Relaxed structures from a DFT study of these cases:
- an O vacancy with added N near the interface of amorphous HfO2 on amorphous In2O3
- an O vacancy near the interface of amorphous HfO2 on amorphous In2O3

They can include metastable forms and reference structures, such as a clean host or a free molecule. Learned potentials proposed many of the starting structures, and made any amorphous part.

A periodic cell (Hf40In52NO157, charge +3, net moment 2 μB), relaxed in HSE06:
250
Lattice="11 0 0 0 11 0 0 0 26.2338" pbc="T T T"
O 10.844 9.447 0.009
Hf 5.484 5.484 0.278
O 9.497 7.146 0.337
Hf 7.697 8.073 0.27
O 5.765 9.441 0.278
O 10.948 4.467 0.362
O 3.782 6.43 0.473
O 0.983 0.797 0.582
In 9.78 0.191 0.69
In 1.71 5.625 0.682
O 7.686 0.834 0.752
O 2.664 3.641 0.96
O 2.728 9.688 1.121
In 5.674 0.337 1.405
In 0.707 2.837 1.394
In 4.203 8.261 1.369
O 3.736 1.277 1.589
O 6.388 7.118 1.555
O 8.612 9.344 1.678
O 9.841 1.946 1.95
In 10.712 8.316 1.92
In 7.885 2.86 2.048
O 5.516 4.61 2.054
O 1.508 7.24 2.073
In 2.074 0.15 2.474
O 6.068 2.017 2.635
In 4.17 3.071 2.68
O 0.924 4.735 2.839
O 8.15 4.704 3.133
O 0.195 10.128 3.054
O 1.288 1.95 3.289
O 5.578 10.228 3.259
In 6.317 6.031 3.41
O 4.248 7.523 3.376
In 7.456 9.327 3.357
In 10.094 5.341 3.585
O 10.032 7.421 3.719
In 2.341 6.47 3.782
In 10.22 1.533 4.008
O 8.188 2.066 4.121
O 3.449 4.543 4.109
O 7.161 7.633 4.373
O 2.627 10.603 4.529
In 6.274 1.014 4.619
In 1.566 3.613 4.6
O 4.302 2.066 4.651
In 4.188 9.099 4.833
O 10.404 3.506 4.861
In 0.74 9.613 5.032
O 7.844 10.525 4.971
O 2.209 8.079 5.234
In 8.059 3.786 5.309
O 6.272 5.127 5.369
O 1.28 5.607 5.51
In 8.888 7.558 5.564
O 10.671 0.496 5.717
O 9.163 5.539 5.681
In 4.711 3.775 5.819
O 5.033 10.742 6.149
In 3.169 0.924 6.152
O 6.626 2.506 6.239
O 1.791 2.584 6.398
O 10.29 8.908 6.424
O 4.567 7.992 6.638
In 8.954 10.576 6.685
In 10.766 4.86 6.835
In 2.582 6.776 6.924
O 7.551 7.905 7.123
O 4.1 5.275 7.195
In 5.938 6.413 7.185
O 4.169 2.41 7.479
In 0.319 1.642 7.579
O 9.834 3.185 7.708
O 1.857 10.975 7.663
In 5.637 9.46 7.863
In 6.001 1.514 7.96
O 1.484 5.059 8.11
O 7.369 10.852 8.089
O 10.088 0.143 8.411
O 1.518 7.747 8.402
In 2.932 3.697 8.55
O 9.799 6.026 8.476
O 7.17 5.231 8.62
In 0.419 9.458 8.571
O 4.684 0.031 9.036
In 8.172 7.296 9.04
O 5.935 7.796 9.086
O 1.518 2.22 9.4
In 9.025 4.086 9.422
In 0.596 6.237 9.547
O 9.623 8.834 9.622
In 2.693 0.432 9.656
O 6.458 2.359 9.773
In 8.609 10.903 9.993
O 4.033 4.372 10.109
In 6.057 4.416 10.195
O 1.421 9.992 10.428
O 10.705 4.612 10.576
O 9.418 1.899 10.666
O 6.654 10.067 10.889
In 5.528 0.859 10.978
In 5.685 8.032 11.148
In 0.403 2.744 11.168
O 7.936 7.381 11.151
O 7.926 4.325 11.285
O 3.605 7.434 11.261
O 3.56 1.183 11.441
O 0.606 7.105 11.414
O 5.786 5.913 11.698
In 9.767 8.261 11.706
In 2.046 8.616 11.845
In 3.719 5.43 11.944
O 9.057 10.26 11.994
O 1.953 4.251 12.052
In 8.331 2.608 12.408
O 6.79 1.212 12.558
In 7.68 5.945 12.697
O 0.95 1.488 12.843
In 0.221 5.408 12.76
O 10.28 3.584 13.034
In 2.982 2.449 13.066
O 4.585 3.724 13.108
O 5.839 8.681 13.191
O 0.2 9.038 13.223
In 7.209 10.254 13.152
O 9.557 6.782 13.304
In 10.451 10.974 13.309
O 3.136 9.122 13.538
O 9.199 1.484 14.041
O 7.276 3.546 14.188
O 3.981 6.133 14.153
O 6.735 6.098 14.542
O 1.615 3.782 14.61
O 0.816 6.405 14.593
O 3.576 1.145 14.7
Hf 0.099 2.587 14.682
Hf 4.54 8.123 14.685
O 8.748 9.264 14.662
In 2.245 10.519 14.719
Hf 5.47 4.378 14.757
Hf 10.452 7.959 14.984
O 6.793 0.286 15.19
O 0.439 0.49 15.183
Hf 2.44 5.545 15.474
Hf 7.877 2.174 15.573
O 1.149 8.888 15.649
O 9.686 3.531 15.735
O 3.715 3.968 15.93
O 6.168 8.458 15.875
O 3.784 9.783 16.073
Hf 4.889 0.621 16.225
O 5.881 2.57 16.23
O 9.22 6.506 16.206
O 3.319 7.218 16.327
Hf 7.146 6.842 16.429
Hf 8.027 10.024 16.429
O 9.009 0.808 16.622
O 5.756 5.365 16.676
O 0.934 2.221 16.901
O 10.061 9.453 16.923
Hf 10.92 0.49 17.276
Hf 9.334 4.727 17.253
Hf 2.248 8.589 17.264
Hf 2.669 3.113 17.442
O 1.827 5.071 17.402
O 8.006 3.197 17.472
O 6.159 10.697 17.601
O 3.543 1.067 17.732
O 7.887 8.372 17.745
Hf 6.238 3.962 17.968
O 0.629 7.461 18.056
O 1.464 10.44 18.096
O 7.646 5.602 18.241
O 4.474 3.221 18.504
O 10.572 4.486 18.749
Hf 9.926 8.586 18.828
O 8.555 10.379 18.807
O 3.173 8.884 19.108
Hf 6.693 9.576 19.107
O 10.507 1.361 19.151
Hf 1.055 5.836 19.241
O 4.055 5.577 19.28
O 5.916 7.759 19.328
Hf 3.035 10.915 19.423
O 2.092 3.434 19.473
N 3.186 6.34 19.644
O 9.014 7.177 19.903
O 6.202 4.315 20.089
Hf 0.177 2.98 20.187
Hf 7.139 6.307 20.24
O 10.456 9.801 20.33
O 4.921 10.147 20.26
Hf 9.047 0.505 20.452
Hf 4.181 3.4 20.472
O 7.228 1.639 20.61
O 0.474 7.385 20.573
O 3.797 1.436 20.686
Hf 4.273 8.112 20.702
O 7.296 10.132 21.045
O 0.32 4.877 21.096
O 1.924 10.662 21.164
O 9.548 2.429 21.327
O 8.485 5.042 21.266
O 5.467 6.727 21.493
Hf 5.736 0.599 21.661
Hf 7.463 3.393 21.789
O 3.226 4.515 21.83
Hf 0.844 9.002 21.76
O 1.105 2.385 21.922
Hf 9.887 6.479 21.858
O 7.834 7.466 22.043
O 5.399 2.691 22.134
O 2.804 8.062 22.051
O 9.339 0.057 22.405
O 10.012 8.448 22.671
Hf 2.476 0.995 22.832
O 4.229 10.866 22.784
Hf 1.358 4.385 22.943
Hf 8.071 9.463 22.893
O 6.426 4.757 23.051
O 0.72 6.409 23.079
Hf 10.211 1.709 23.326
Hf 6.457 6.758 23.407
O 6.778 0.249 23.488
O 8.201 2.725 23.524
Hf 4.427 4.336 23.541
O 6.101 8.803 23.537
O 0.816 0.531 23.815
O 2.998 2.745 23.767
O 10.785 3.593 23.917
O 9.303 6.19 23.931
O 1.137 8.955 23.863
O 4.553 6.374 23.964
Hf 2.585 7.232 24.04
O 2.541 5.143 24.365
Hf 4.987 10.22 24.592
Hf 10.445 7.813 24.741
O 8.51 8.904 24.804
O 3.12 0.407 24.894
O 3.474 8.864 24.954
O 9.355 1.07 25.05
Hf 7.418 1.731 25.136
In 9.411 4.601 25.262
O 4.988 3.837 25.435
O 6.885 6.494 25.396
O 5.476 1.072 25.569
O 1.202 7.164 25.582
Hf 1.735 10.102 25.571
In 3.555 2.233 25.861
O 7.858 3.519 26.187

A periodic cell (Hf40In52NO157, charge +3, net moment 2 μB), relaxed in HSE06:
250
Lattice="11 0 0 0 11 0 0 0 26.2338" pbc="T T T"
Hf 5.323 5.597 0.131
O 3.547 6.482 0.299
O 9.489 7.215 0.342
Hf 7.565 8.127 0.277
O 0.947 0.784 0.53
O 10.796 4.477 0.468
In 9.74 0.145 0.716
O 7.665 0.84 0.775
In 1.589 5.604 0.809
O 2.562 3.645 0.903
O 2.743 9.796 1.086
In 5.633 0.352 1.336
In 0.648 2.771 1.279
O 3.707 1.328 1.531
O 6.033 7.324 1.469
In 3.809 8.129 1.52
O 8.588 9.346 1.669
O 9.809 1.919 1.932
In 10.688 8.321 1.87
In 7.852 2.859 1.99
O 5.336 4.736 1.953
O 1.645 7.41 2.088
In 2.057 0.198 2.463
O 6.013 2.074 2.578
In 4.127 3.116 2.633
O 0.935 4.928 2.852
O 0.161 10.148 2.984
O 8.047 4.733 3.051
O 1.248 2.007 3.214
O 5.514 10.275 3.187
In 6.112 6.115 3.34
In 7.386 9.398 3.325
In 9.993 5.332 3.496
O 4.179 7.473 3.509
O 10.12 7.405 3.698
In 2.204 6.494 3.873
In 10.169 1.574 3.99
O 8.133 2.111 4.087
O 3.396 4.543 4.102
O 7.211 7.616 4.208
O 2.56 10.619 4.504
In 6.205 1.058 4.568
O 4.248 2.071 4.616
In 1.523 3.627 4.569
O 10.385 3.552 4.751
In 4.096 9.114 4.895
O 7.763 10.572 4.948
In 0.66 9.63 4.984
In 7.935 3.855 5.219
O 6.178 5.18 5.304
O 2.131 8.116 5.294
In 8.853 7.552 5.497
O 9.114 5.531 5.639
O 1.271 5.596 5.576
O 10.619 0.512 5.678
In 4.641 3.793 5.796
In 3.119 0.941 6.138
O 4.963 10.735 6.124
O 6.552 2.55 6.198
O 1.73 2.572 6.35
O 10.21 8.922 6.361
O 4.518 7.998 6.676
In 8.907 10.591 6.655
In 10.717 4.881 6.831
In 2.556 6.783 6.977
O 7.517 7.883 7.067
O 4.076 5.279 7.209
In 5.908 6.414 7.191
O 4.116 2.421 7.463
In 0.295 1.652 7.584
O 9.829 3.193 7.696
O 1.824 10.994 7.672
In 5.967 1.547 7.936
In 5.606 9.482 7.87
O 7.327 10.874 8.047
O 1.459 5.066 8.135
O 10.05 0.148 8.385
O 1.476 7.766 8.422
O 9.779 6.03 8.458
In 2.918 3.718 8.575
O 7.152 5.237 8.606
In 0.404 9.487 8.593
O 4.665 0.055 9.025
In 8.164 7.312 9.01
O 5.947 7.817 9.079
O 1.504 2.236 9.401
In 9.011 4.066 9.423
In 0.561 6.247 9.561
O 9.613 8.842 9.613
In 2.682 0.455 9.667
O 6.451 2.373 9.745
In 8.594 10.912 9.991
O 4.033 4.382 10.12
In 6.053 4.427 10.195
O 1.415 10.012 10.445
O 9.417 1.922 10.649
O 10.673 4.632 10.582
O 6.676 10.086 10.853
In 5.538 0.872 10.969
O 7.946 7.387 11.131
In 5.699 8.04 11.148
In 0.407 2.781 11.18
O 3.614 7.449 11.245
O 7.917 4.321 11.281
O 3.572 1.2 11.438
O 0.607 7.129 11.42
O 5.792 5.926 11.692
In 9.771 8.266 11.72
In 2.061 8.626 11.854
O 1.947 4.283 12.048
In 3.725 5.446 11.957
O 9.084 10.265 11.988
In 8.35 2.617 12.42
O 6.816 1.21 12.534
In 7.703 5.955 12.674
O 0.96 1.512 12.833
In 0.228 5.431 12.788
O 10.291 3.599 13.045
In 2.992 2.445 13.084
O 4.595 3.721 13.101
O 5.86 8.698 13.178
In 7.237 10.264 13.164
O 9.57 6.793 13.305
O 0.239 9.052 13.261
In 10.486 10.984 13.296
O 3.16 9.107 13.547
O 9.232 1.487 14.039
O 4.002 6.138 14.146
O 7.297 3.521 14.193
O 6.765 6.08 14.515
O 1.641 3.781 14.606
O 0.842 6.42 14.61
O 3.581 1.129 14.707
Hf 0.125 2.587 14.688
Hf 5.496 4.366 14.748
Hf 4.569 8.123 14.695
O 8.771 9.267 14.65
In 2.275 10.471 14.774
Hf 10.513 8.002 15.027
O 6.831 0.29 15.175
O 0.471 0.475 15.176
Hf 2.468 5.556 15.486
Hf 7.915 2.163 15.588
O 9.719 3.533 15.747
O 1.223 8.866 15.74
O 6.231 8.448 15.85
O 3.743 3.967 15.925
O 3.857 9.765 16.081
Hf 4.906 0.621 16.232
O 5.916 2.569 16.235
O 9.271 6.505 16.232
O 3.379 7.206 16.344
Hf 7.2 6.822 16.391
Hf 8.033 10.008 16.421
O 9.055 0.781 16.613
O 5.799 5.362 16.651
O 0.962 2.201 16.895
O 10.065 9.386 16.884
Hf 10.974 0.459 17.259
Hf 9.379 4.718 17.277
Hf 2.695 3.112 17.436
O 1.835 5.057 17.391
Hf 2.357 8.555 17.39
O 8.044 3.19 17.486
O 6.202 10.697 17.565
O 3.581 1.06 17.737
O 7.853 8.344 17.778
Hf 6.264 3.956 17.952
O 0.685 7.481 18.141
O 1.512 10.421 18.101
O 7.661 5.603 18.231
O 4.497 3.233 18.489
O 10.614 4.455 18.77
Hf 9.927 8.561 18.799
O 8.597 10.366 18.773
O 10.572 1.331 19.145
Hf 6.703 9.603 19.111
O 3.3 8.915 19.188
Hf 1.119 5.83 19.282
O 4.176 5.639 19.353
O 2.126 3.441 19.472
Hf 3.088 10.876 19.453
N 3.191 6.294 19.604
O 6 7.832 19.663
O 9.146 7.067 19.863
O 6.282 4.27 20.077
Hf 0.222 2.966 20.174
Hf 7.202 6.26 20.23
O 10.486 9.728 20.328
O 5.036 10.281 20.257
Hf 9.116 0.48 20.421
Hf 4.212 3.43 20.452
O 7.291 1.629 20.598
O 3.785 1.479 20.736
O 0.599 7.322 20.698
O 7.389 10.149 21.004
O 0.362 4.846 21.125
O 1.963 10.619 21.196
O 9.594 2.409 21.32
O 8.534 5.021 21.286
Hf 4.69 8.217 21.328
Hf 5.786 0.641 21.645
O 5.564 6.473 21.662
Hf 7.539 3.365 21.779
O 3.252 4.499 21.822
Hf 9.941 6.458 21.848
Hf 0.935 8.951 21.8
O 1.11 2.364 21.942
O 7.909 7.47 21.969
O 5.465 2.726 22.131
O 2.916 7.964 22.218
O 9.408 0.025 22.379
O 10.065 8.443 22.704
O 4.255 10.867 22.725
Hf 2.529 1.012 22.79
Hf 8.132 9.453 22.787
Hf 1.388 4.368 22.955
O 5.838 8.715 23.038
O 6.601 4.694 23.182
O 0.587 6.315 23.226
Hf 10.252 1.673 23.326
O 6.808 0.13 23.476
O 8.262 2.617 23.498
Hf 4.523 4.377 23.49
Hf 6.767 6.659 23.507
O 3.037 2.763 23.741
O 0.873 0.478 23.81
O 9.122 6.149 23.894
O 1.189 8.863 23.914
O 10.837 3.538 23.991
O 4.804 6.335 24.215
Hf 2.658 7.217 24.237
O 2.657 5.168 24.268
Hf 4.991 10.23 24.55
O 8.221 8.637 24.634
Hf 10.433 7.732 24.749
O 3.168 0.407 24.845
O 9.372 0.948 25.03
O 3.513 8.886 25.031
Hf 7.449 1.653 25.114
In 9.365 4.561 25.227
O 4.96 3.852 25.413
O 5.473 1.111 25.503
O 7.007 6.376 25.55
Hf 1.704 10.17 25.503
O 1.13 7.073 25.639
In 3.566 2.273 25.807
O 7.886 3.416 26.129
O 10.804 9.448 26.145
O 6.037 9.571 26.226

A periodic cell (Hf40In52NO157, charge +2, net moment 1 μB), relaxed in HSE06:
250
Lattice="11 0 0 0 11 0 0 0 26.2338" pbc="T T T"
O 10.887 9.459 0.009
Hf 5.465 5.515 0.237
Hf 7.712 8.098 0.244
O 9.52 7.159 0.336
O 5.806 9.475 0.279
O 10.951 4.496 0.367
O 3.773 6.465 0.494
O 1.018 0.813 0.581
In 9.815 0.193 0.684
In 1.721 5.646 0.671
O 7.713 0.841 0.769
O 2.667 3.654 0.966
O 2.758 9.691 1.128
In 5.689 0.359 1.394
In 0.717 2.856 1.392
In 4.259 8.288 1.378
O 3.75 1.291 1.588
O 6.365 7.183 1.561
O 8.635 9.342 1.68
O 9.864 1.955 1.945
In 10.71 8.322 1.913
In 7.901 2.857 2.028
O 5.514 4.643 2.026
O 1.485 7.233 2.088
In 2.086 0.157 2.464
O 6.074 2.042 2.632
In 4.179 3.096 2.66
O 0.921 4.727 2.846
O 8.154 4.705 3.125
O 0.199 10.14 3.051
O 5.582 10.239 3.25
O 1.297 1.951 3.293
In 7.453 9.322 3.338
In 6.311 6.044 3.389
O 4.247 7.531 3.391
In 10.097 5.351 3.578
O 10.03 7.43 3.725
In 2.347 6.477 3.78
In 10.232 1.533 3.999
O 8.197 2.058 4.108
O 3.453 4.551 4.105
O 7.156 7.635 4.372
O 2.627 10.604 4.528
In 6.275 1.016 4.602
O 4.301 2.069 4.64
In 1.57 3.615 4.597
In 4.186 9.104 4.838
O 10.403 3.506 4.864
In 0.737 9.614 5.024
O 7.838 10.517 4.964
O 2.204 8.083 5.24
In 8.058 3.788 5.282
O 6.271 5.13 5.354
O 1.281 5.608 5.508
In 8.883 7.561 5.56
O 10.669 0.497 5.714
O 9.159 5.541 5.675
In 4.714 3.776 5.807
In 3.168 0.928 6.143
O 5.032 10.745 6.148
O 6.629 2.506 6.224
O 1.789 2.586 6.397
O 10.287 8.91 6.423
O 4.563 7.994 6.641
In 8.95 10.578 6.676
In 10.761 4.855 6.826
In 2.577 6.773 6.923
O 7.547 7.904 7.122
O 4.098 5.274 7.186
In 5.936 6.412 7.173
O 4.169 2.412 7.469
In 0.315 1.637 7.574
O 9.832 3.179 7.704
O 1.854 10.974 7.658
In 5.998 1.51 7.943
In 5.635 9.457 7.866
O 1.479 5.055 8.105
O 7.364 10.85 8.082
O 10.081 0.138 8.406
O 1.51 7.743 8.4
In 2.927 3.692 8.544
O 9.793 6.024 8.465
O 7.163 5.228 8.61
In 0.41 9.453 8.567
O 4.676 0.029 9.027
In 8.165 7.291 9.039
O 5.929 7.789 9.086
O 1.511 2.217 9.393
In 9.015 4.078 9.411
In 0.587 6.23 9.544
O 9.615 8.829 9.622
In 2.685 0.427 9.653
O 6.448 2.359 9.755
In 8.601 10.895 9.993
O 4.026 4.375 10.101
In 6.047 4.415 10.186
O 1.417 9.984 10.424
O 10.691 4.607 10.563
O 9.41 1.893 10.653
O 6.646 10.059 10.875
In 5.523 0.854 10.963
O 7.926 7.371 11.148
In 0.395 2.744 11.164
In 5.677 8.026 11.152
O 7.916 4.319 11.27
O 3.594 7.429 11.256
O 3.556 1.188 11.428
O 0.594 7.103 11.407
O 5.777 5.906 11.695
In 9.755 8.251 11.712
In 2.035 8.609 11.849
In 3.711 5.426 11.949
O 1.941 4.253 12.027
O 9.046 10.249 11.993
In 8.328 2.606 12.4
O 6.793 1.206 12.529
In 7.674 5.93 12.695
O 0.939 1.482 12.831
In 0.213 5.402 12.758
O 10.272 3.578 13.019
In 2.968 2.441 13.067
O 4.565 3.723 13.113
O 5.822 8.68 13.189
O 0.196 9.031 13.226
In 7.198 10.252 13.161
O 9.547 6.773 13.298
In 10.444 10.964 13.308
O 3.121 9.112 13.54
O 9.197 1.48 14.026
O 7.259 3.538 14.168
O 3.974 6.134 14.157
O 6.74 6.079 14.54
O 1.608 3.776 14.576
O 0.81 6.413 14.569
O 3.564 1.129 14.684
Hf 0.097 2.574 14.68
Hf 4.522 8.119 14.699
O 8.743 9.252 14.666
In 2.236 10.499 14.741
Hf 5.454 4.376 14.764
Hf 10.45 7.963 14.997
O 6.797 0.29 15.151
O 0.429 0.474 15.174
Hf 2.412 5.549 15.48
Hf 7.862 2.166 15.554
O 9.672 3.523 15.707
O 1.151 8.873 15.681
O 3.69 3.985 15.944
O 6.157 8.441 15.867
O 3.785 9.777 16.075
Hf 4.876 0.625 16.226
O 5.858 2.577 16.204
O 9.234 6.504 16.204
O 3.296 7.212 16.344
Hf 7.156 6.841 16.419
Hf 8.008 10.034 16.441
O 9.008 0.816 16.615
O 5.739 5.382 16.675
O 0.92 2.212 16.869
O 10.048 9.472 16.926
Hf 9.322 4.699 17.236
Hf 10.921 0.483 17.283
O 1.699 5.046 17.349
Hf 2.249 8.594 17.321
O 7.977 3.195 17.442
Hf 2.637 3.125 17.452
O 6.195 10.691 17.523
O 3.539 1.091 17.716
O 7.872 8.367 17.749
Hf 6.217 3.973 17.966
O 0.592 7.52 18.076
O 1.487 10.446 18.09
O 7.643 5.602 18.217
O 4.453 3.248 18.502
O 10.5 4.391 18.758
Hf 9.873 8.603 18.817
O 8.514 10.389 18.815
O 3.276 8.921 19.128
Hf 6.629 9.627 19.136
O 10.514 1.339 19.16
Hf 0.915 5.843 19.222
O 5.935 7.786 19.412
O 2.069 3.407 19.465
Hf 3.069 10.954 19.453
O 4.051 5.641 19.576
N 2.889 6.225 19.616
O 9.089 7.089 19.866
O 5.005 10.504 20.043
O 6.228 4.323 20.067
Hf 0.176 2.965 20.204
Hf 7.183 6.299 20.224
O 10.435 9.784 20.33
Hf 9.042 0.504 20.463
Hf 4.145 3.479 20.465
Hf 4.127 7.593 20.533
O 7.25 1.661 20.615
O 0.485 7.375 20.631
O 3.669 1.524 20.775
O 0.285 4.868 21.112
O 7.28 10.141 21.067
O 1.928 10.645 21.176
O 9.552 2.427 21.334
O 8.464 5.061 21.325
Hf 5.719 0.647 21.619
O 5.56 6.6 21.57
Hf 7.468 3.394 21.81
Hf 0.875 8.994 21.764
O 3.21 4.545 21.879
Hf 9.898 6.496 21.875
O 1.085 2.393 21.965
O 7.877 7.512 22.009
O 5.396 2.732 22.1
O 2.848 7.965 22.053
O 9.352 0.065 22.41
O 10.045 8.466 22.695
Hf 2.508 1.002 22.813
O 4.261 10.849 22.758
Hf 8.081 9.476 22.905
Hf 1.349 4.402 22.968
O 6.476 4.688 23.173
O 0.665 6.391 23.151
Hf 10.245 1.709 23.324
Hf 6.569 6.713 23.411
O 6.79 0.237 23.497
O 8.228 2.687 23.517
Hf 4.451 4.335 23.56
O 6.193 8.752 23.65
O 0.846 0.523 23.816
O 3.012 2.748 23.785
O 10.778 3.602 23.946
O 9.227 6.221 23.934
O 1.197 8.946 23.853
O 4.643 6.349 24.058
Hf 2.653 7.245 24.057
O 2.558 5.164 24.38
Hf 5.042 10.227 24.566
Hf 10.479 7.819 24.738
O 8.579 8.944 24.825
O 3.158 0.4 24.879
O 3.526 8.866 24.964
O 9.387 1.061 25.056
Hf 7.451 1.714 25.129
In 9.405 4.627 25.267
O 6.944 6.475 25.44
O 4.966 3.836 25.468
O 5.502 1.083 25.566
O 1.246 7.205 25.591
Hf 1.778 10.097 25.559
In 3.552 2.227 25.86
O 7.881 3.505 26.177

A periodic cell (Hf40In52NO157, charge +2, net moment 1 μB), relaxed in HSE06:
250
Lattice="11 0 0 0 11 0 0 0 26.2338" pbc="T T T"
O 10.842 9.447 0.012
Hf 7.714 8.069 0.249
Hf 5.604 5.421 0.321
O 9.512 7.118 0.297
O 5.774 9.412 0.299
O 0 4.49 0.362
In 1.807 5.609 0.516
O 3.898 6.374 0.468
O 0.993 0.791 0.611
In 9.799 0.202 0.684
O 7.694 0.857 0.768
O 2.692 3.627 0.996
O 2.722 9.646 1.131
In 4.204 8.227 1.333
In 5.689 0.31 1.421
In 0.721 2.863 1.437
O 3.746 1.244 1.618
O 6.51 7.044 1.567
O 8.626 9.336 1.66
In 10.75 8.268 1.886
O 9.855 1.955 1.962
O 1.532 7.142 2.014
In 7.885 2.837 2.063
O 5.558 4.566 2.109
In 2.073 0.128 2.474
O 6.073 1.983 2.659
In 4.179 3.044 2.703
O 0.912 4.668 2.888
O 0.223 10.069 3.046
O 8.171 4.67 3.161
O 1.293 1.917 3.32
O 4.276 7.492 3.341
In 7.488 9.296 3.345
O 5.603 10.199 3.275
In 6.347 6.01 3.435
In 10.107 5.325 3.605
In 2.357 6.414 3.74
O 10.036 7.408 3.698
In 10.227 1.516 4.019
O 8.195 2.03 4.13
O 3.457 4.518 4.126
O 7.163 7.626 4.395
O 2.645 10.573 4.536
In 6.288 0.98 4.631
In 1.568 3.584 4.63
O 4.311 2.045 4.669
In 4.21 9.067 4.808
O 10.394 3.47 4.912
In 0.759 9.575 5.021
O 7.869 10.488 4.969
O 2.23 8.034 5.19
In 8.086 3.755 5.325
O 6.293 5.106 5.391
O 1.277 5.589 5.51
In 8.9 7.549 5.567
O 10.688 0.465 5.717
O 9.174 5.534 5.68
In 4.729 3.755 5.83
In 3.181 0.897 6.159
O 6.64 2.484 6.244
O 5.053 10.727 6.152
O 1.806 2.56 6.418
O 10.312 8.883 6.422
O 4.578 7.978 6.623
In 8.972 10.55 6.686
In 10.768 4.848 6.846
In 2.585 6.752 6.902
O 7.564 7.901 7.131
O 4.106 5.262 7.192
In 5.946 6.402 7.191
O 4.179 2.394 7.487
In 0.322 1.627 7.581
O 9.829 3.168 7.71
O 1.868 10.958 7.668
In 5.649 9.445 7.857
In 6.009 1.496 7.963
O 1.49 5.041 8.111
O 7.382 10.84 8.085
O 10.098 0.125 8.41
O 1.527 7.728 8.383
O 9.808 6.019 8.471
In 2.937 3.68 8.555
O 7.177 5.223 8.62
In 0.433 9.44 8.574
O 4.69 0.015 9.033
In 8.182 7.284 9.046
O 5.936 7.782 9.084
O 1.517 2.208 9.399
In 9.024 4.065 9.425
In 0.606 6.225 9.547
O 9.635 8.82 9.622
In 2.698 0.423 9.659
O 6.459 2.355 9.77
In 8.613 10.898 9.992
O 4.039 4.381 10.101
In 6.059 4.413 10.199
O 1.432 9.977 10.424
O 9.411 1.905 10.647
O 10.704 4.606 10.562
O 6.663 10.062 10.875
In 5.53 0.852 10.974
In 0.4 2.746 11.168
O 7.941 7.378 11.152
In 5.69 8.03 11.15
O 7.926 4.325 11.278
O 3.608 7.436 11.252
O 3.564 1.194 11.429
O 0.612 7.099 11.409
O 5.793 5.915 11.698
In 9.774 8.255 11.713
In 3.725 5.437 11.944
In 2.047 8.61 11.856
O 1.955 4.263 12.023
O 9.066 10.26 11.984
In 8.333 2.611 12.406
O 6.802 1.206 12.538
In 7.691 5.938 12.703
O 0.946 1.494 12.831
In 0.23 5.407 12.772
O 10.273 3.593 13.018
In 2.975 2.463 13.061
O 4.587 3.73 13.093
O 5.837 8.691 13.183
O 0.207 9.037 13.22
In 7.218 10.253 13.151
O 9.563 6.783 13.305
In 10.447 10.971 13.317
O 3.139 9.131 13.532
O 9.202 1.501 14.034
O 7.266 3.557 14.163
O 3.995 6.14 14.15
O 6.754 6.103 14.546
O 1.603 3.801 14.566
O 0.826 6.427 14.585
O 8.76 9.284 14.644
O 3.567 1.158 14.678
Hf 0.096 2.589 14.683
Hf 5.46 4.399 14.749
Hf 4.538 8.141 14.696
In 2.246 10.52 14.733
Hf 10.471 7.976 15.001
O 6.796 0.307 15.158
O 0.428 0.485 15.164
Hf 2.438 5.549 15.477
Hf 7.88 2.21 15.573
O 9.678 3.557 15.719
O 1.163 8.907 15.662
O 3.71 3.971 15.89
O 6.189 8.47 15.859
O 3.819 9.799 16.039
Hf 4.906 0.629 16.185
O 5.886 2.599 16.228
O 9.243 6.521 16.215
O 3.301 7.238 16.311
Hf 7.168 6.856 16.428
Hf 8.02 10.043 16.415
O 8.99 0.829 16.604
O 5.747 5.401 16.675
O 0.898 2.233 16.822
O 10.055 9.487 16.907
Hf 10.899 0.515 17.275
Hf 9.363 4.732 17.272
Hf 2.24 8.584 17.31
Hf 2.647 3.09 17.41
O 1.772 5.023 17.361
O 8.01 3.221 17.471
O 6.177 10.719 17.567
O 3.594 1.121 17.686
O 7.902 8.397 17.731
Hf 6.232 4 17.962
O 0.597 7.523 18.031
O 1.462 10.506 18.067
O 7.659 5.618 18.235
O 4.415 3.403 18.478
O 10.597 4.482 18.764
Hf 9.909 8.613 18.812
O 8.545 10.409 18.803
O 3.224 9.062 19.042
O 10.446 1.4 19.126
Hf 6.683 9.622 19.106
Hf 1.135 5.908 19.242
O 5.949 7.787 19.292
Hf 3.032 0.034 19.407
O 2.076 2.979 19.447
N 3.144 6.661 19.444
O 3.107 5.369 19.682
O 9.006 7.209 19.903
O 6.14 4.385 20.074
Hf 0.181 2.99 20.184
Hf 7.137 6.336 20.226
O 4.947 10.201 20.241
O 10.461 9.844 20.305
Hf 9.037 0.533 20.458
Hf 4.134 3.466 20.46
O 7.219 1.685 20.615
O 0.451 7.422 20.575
Hf 4.253 8.084 20.591
O 3.927 1.47 20.658
O 7.308 10.167 21.049
O 0.392 4.883 21.091
O 1.926 10.742 21.172
O 9.55 2.434 21.345
O 8.482 5.058 21.251
O 5.458 6.731 21.446
Hf 5.716 0.638 21.639
Hf 0.846 9.057 21.725
Hf 7.448 3.423 21.806
Hf 9.89 6.504 21.832
O 3.18 4.429 21.947
O 1.068 2.401 22.006
O 7.822 7.48 22.045
O 2.796 8.101 21.994
O 5.394 2.748 22.159
O 9.351 0.07 22.415
O 10.014 8.466 22.647
O 4.228 10.922 22.806
Hf 2.444 1.011 22.89
Hf 8.07 9.486 22.894
Hf 1.333 4.395 22.99
O 6.43 4.779 23.081
O 0.726 6.431 23.081
Hf 10.209 1.739 23.328
Hf 6.402 6.787 23.369
O 6.782 0.27 23.518
O 8.185 2.734 23.526
Hf 4.435 4.312 23.573
O 6.111 8.826 23.554
O 1.146 8.998 23.817
O 0.801 0.551 23.877
O 2.994 2.732 23.861
O 9.333 6.208 23.92
O 4.494 6.375 23.86
O 10.743 3.622 23.954
Hf 2.588 7.266 23.964
O 2.498 5.165 24.454
Hf 4.992 10.241 24.583
Hf 10.457 7.83 24.701
O 8.543 8.927 24.799
O 3.119 0.378 24.933
O 3.491 8.852 24.936
O 9.344 1.102 25.068
Hf 7.413 1.744 25.136
In 9.416 4.665 25.311
O 6.864 6.525 25.358
O 5.009 3.821 25.463
O 5.479 1.064 25.601
O 1.247 7.267 25.563
Hf 1.739 10.061 25.579
In 3.557 2.207 25.9
O 7.832 3.581 26.21
